Relaxed surfaces of K3LiGe4 (Pnma)

Miller indices refer to the conventional cell with roughly a = 7.7 Å, b = 9.8 Å, c = 12.4 Å. A slab's termination, or an adsorbate's site, needn't be the most stable one. Unless it was free, the lattice is the bulk crystal's, which may come from another functional.

A (001) slab (16 Ge, 12 K and 4 Li atoms), relaxed in r2SCAN:
32
Lattice="7.7222 0 0 0 9.8369 0 0 0 26.5902" pbc="T T F"
K 5.259 0.431 7.848
K 5.259 4.487 7.848
Ge 0.046 2.459 8.92
Ge 6.601 7.378 8.947
K 2.549 7.378 9.066
Ge 2.231 1.199 9.306
Ge 2.231 3.72 9.306
Li 0.015 0.03 10.176
Li 0.015 4.888 10.176
Ge 5.444 6.121 10.875
Ge 5.444 8.634 10.875
Ge 1.132 2.459 11.311
Ge 7.637 7.378 11.325
K 5.008 2.459 11.351
K 2.592 5.417 12.562
K 2.592 9.339 12.562
K 6.453 5.417 14.028
K 6.453 9.339 14.028
K 1.147 2.459 15.239
Ge 4.994 2.459 15.28
Ge 3.776 7.378 15.265
Ge 1.583 6.121 15.716
Ge 1.583 8.634 15.716
Li 3.876 0.03 16.414
Li 3.876 4.888 16.414
Ge 6.092 1.199 17.284
Ge 6.092 3.72 17.284
K 6.41 7.378 17.524
Ge 2.74 7.378 17.643
Ge 3.907 2.459 17.67
K 1.398 0.431 18.742
K 1.398 4.487 18.742

A (101) slab (32 Ge, 24 K and 8 Li atoms), relaxed in r2SCAN:
64
Lattice="9.8369 0 0 0 14.6197 0 0 0 28.1945" pbc="T T F"
K 2.459 4.286 8.268
K 5.309 0.899 8.357
K 9.446 0.899 8.357
Ge 6.143 4.23 8.565
Ge 8.612 4.23 8.565
K 5.186 7.572 9.31
K 9.569 7.572 9.31
Ge 6.123 12.398 9.3
Ge 8.633 12.398 9.3
Ge 7.378 10.197 9.352
K 2.459 12.711 9.433
Ge 7.378 2.645 10.241
Ge 2.459 9.507 10.25
Ge 7.378 5.154 10.681
Ge 2.459 1.646 10.76
Li 4.973 3.612 10.847
Li 9.783 3.612 10.847
Li 0.004 10.661 10.88
Li 4.915 10.661 10.88
Ge 2.459 4.175 11.471
Ge 7.378 11.695 11.485
K 5.517 14.469 11.948
K 9.239 14.469 11.948
Ge 1.203 8.778 12.348
Ge 3.716 8.778 12.348
Ge 2.459 11.031 12.393
K 7.378 8.231 12.603
Ge 1.208 2.459 12.882
Ge 3.711 2.459 12.882
K 7.378 2.96 13.78
K 0.479 5.84 13.757
K 4.439 5.84 13.757
K 5.398 11.162 14.438
K 9.357 11.162 14.438
K 2.459 14.043 14.414
Ge 6.126 14.543 15.313
Ge 8.629 14.543 15.313
K 2.459 8.772 15.591
Ge 7.378 5.971 15.802
Ge 6.121 8.224 15.846
Ge 8.634 8.224 15.846
K 0.598 2.534 16.247
K 4.32 2.534 16.247
Ge 2.459 5.307 16.71
Ge 7.378 12.828 16.723
Li 4.922 6.341 17.314
Li 9.833 6.341 17.314
Li 0.054 13.391 17.347
Li 4.864 13.391 17.347
Ge 7.378 0.737 17.434
Ge 2.459 11.849 17.514
Ge 7.378 7.496 17.945
Ge 2.459 14.358 17.953
K 7.378 4.292 18.761
Ge 2.459 6.806 18.842
Ge 1.204 4.605 18.894
Ge 3.714 4.605 18.894
K 0.268 9.431 18.884
K 4.651 9.431 18.884
Ge 1.224 12.772 19.63
Ge 3.694 12.772 19.63
K 0.391 1.484 19.837
K 4.528 1.484 19.837
K 7.378 12.717 19.927

A (010) slab (32 Ge, 24 K and 8 Li atoms), relaxed in r2SCAN:
64
Lattice="7.7222 0 0 0 12.4139 0 0 0 35.2339" pbc="T T F"
Li 4.245 6.871 7.955
K 1.18 3.499 8.505
K 4.941 2.242 8.599
Ge 2.029 0.238 8.846
Ge 6.208 5.584 8.838
Ge 3.854 5.205 9.96
Ge 7.67 0.906 10.18
K 1.073 7.617 10.198
K 4.918 11.01 10.18
Ge 5.098 7.494 10.259
Ge 1.04 11.018 10.491
Ge 6.032 5.386 11.32
Ge 2.246 0.715 11.384
K 1.188 3.756 12.178
K 5.068 2.312 12.252
Li 3.86 6.225 12.566
Li 0.048 12.41 12.715
K 6.571 8.704 13.171
K 2.648 10.1 13.364
Ge 1.615 6.819 13.763
Ge 5.515 11.827 14.027
Ge 3.811 7.326 15.025
Ge 2.815 4.935 15.06
K 6.503 4.998 15.122
K 2.693 1.254 15.172
Ge 6.709 1.351 15.254
Ge 7.711 11.38 15.268
Ge 1.599 6.875 16.263
Ge 5.503 11.869 16.529
K 6.478 8.648 16.989
K 2.682 10.016 17.191
Li 3.825 6.224 17.503
Li 0.036 0.017 17.731
K 1.179 3.809 18.043
K 5.105 2.441 18.245
Ge 6.08 5.662 18.704
Ge 2.262 0.668 18.971
Ge 3.873 5.173 19.966
Ge 4.875 7.558 19.98
K 1.168 7.461 20.062
K 5.08 11.205 20.112
Ge 0.05 1.119 20.208
Ge 1.046 11.142 20.174
Ge 6.068 5.62 21.207
Ge 2.246 0.612 21.47
K 1.213 3.893 21.87
K 5.013 2.497 22.063
Li 3.813 6.203 22.519
Li 0.001 0.018 22.668
K 6.515 8.519 22.982
K 2.673 9.963 23.056
Ge 1.615 6.922 23.849
Ge 5.551 11.593 23.914
Ge 2.821 4.811 24.743
Ge 6.485 1.287 24.975
K 2.788 1.41 25.036
K 6.665 4.803 25.054
Ge 3.914 7.112 25.054
Ge 0.007 11.412 25.274
Ge 1.832 6.445 26.388
Ge 5.376 11.791 26.395
K 6.643 8.449 26.635
K 2.681 9.706 26.729
Li 7.338 0.664 27.279

A (011) slab (32 Ge, 24 K and 8 Li atoms), relaxed in r2SCAN:
64
Lattice="7.7222 0 0 0 15.8389 0 0 0 30.9796" pbc="T T F"
Li 7.311 3.962 7.419
Ge 5.841 11.573 8.793
Ge 5.409 3.433 8.933
Ge 6.509 5.821 8.97
K 2.866 5.642 9.067
K 0.968 13.487 9.062
Ge 4.868 13.863 9.112
K 3.061 1.11 9.498
K 1 9.703 9.657
Ge 0.05 3.721 9.997
Ge 3.794 11.796 10.283
K 5.173 8.668 10.486
K 6.505 0.596 10.705
Ge 5.646 4.675 11.086
Ge 6.067 12.712 11.124
Li 0.045 6.152 11.493
Li 3.892 14.081 11.703
Ge 2.311 7.405 12.003
Ge 1.644 15.45 12.237
K 2.587 3.788 12.482
Ge 0.096 8.497 12.776
K 1.247 11.883 12.754
Ge 3.857 0.678 12.98
K 5.057 10.735 13.574
K 6.575 2.894 13.754
Ge 2.294 8.842 14.047
Ge 1.121 6.544 14.143
K 5.105 6.659 14.217
Ge 1.649 1.072 14.277
K 6.551 14.584 14.272
Ge 2.816 14.613 14.384
Li 0.042 9.106 15.397
Li 3.903 1.302 15.583
Ge 6.677 11.635 16.595
Ge 5.511 9.337 16.702
K 2.69 11.663 16.708
K 1.244 3.749 16.763
Ge 4.982 3.865 16.836
Ge 6.156 1.566 16.932
K 2.713 7.514 17.226
K 1.196 15.513 17.406
Ge 7.718 9.73 18
Ge 3.957 1.912 18.204
K 5.108 14.364 18.225
K 6.448 6.621 18.497
Ge 5.505 10.798 18.742
Ge 6.172 3.004 18.977
Li 0.031 12.166 19.276
Li 3.906 4.257 19.486
Ge 1.785 5.734 19.894
Ge 2.206 13.535 19.855
K 2.644 9.813 20.274
K 1.311 1.741 20.494
Ge 7.655 14.451 20.697
Ge 3.911 6.688 20.983
K 4.861 0.706 21.323
K 6.922 9.299 21.482
K 6.727 4.767 21.913
Ge 1.007 12.385 21.867
K 4.829 12.761 21.917
Ge 2.648 4.587 22.01
Ge 1.548 6.976 22.046
Ge 1.98 14.674 22.187
Li 3.45 6.446 23.56
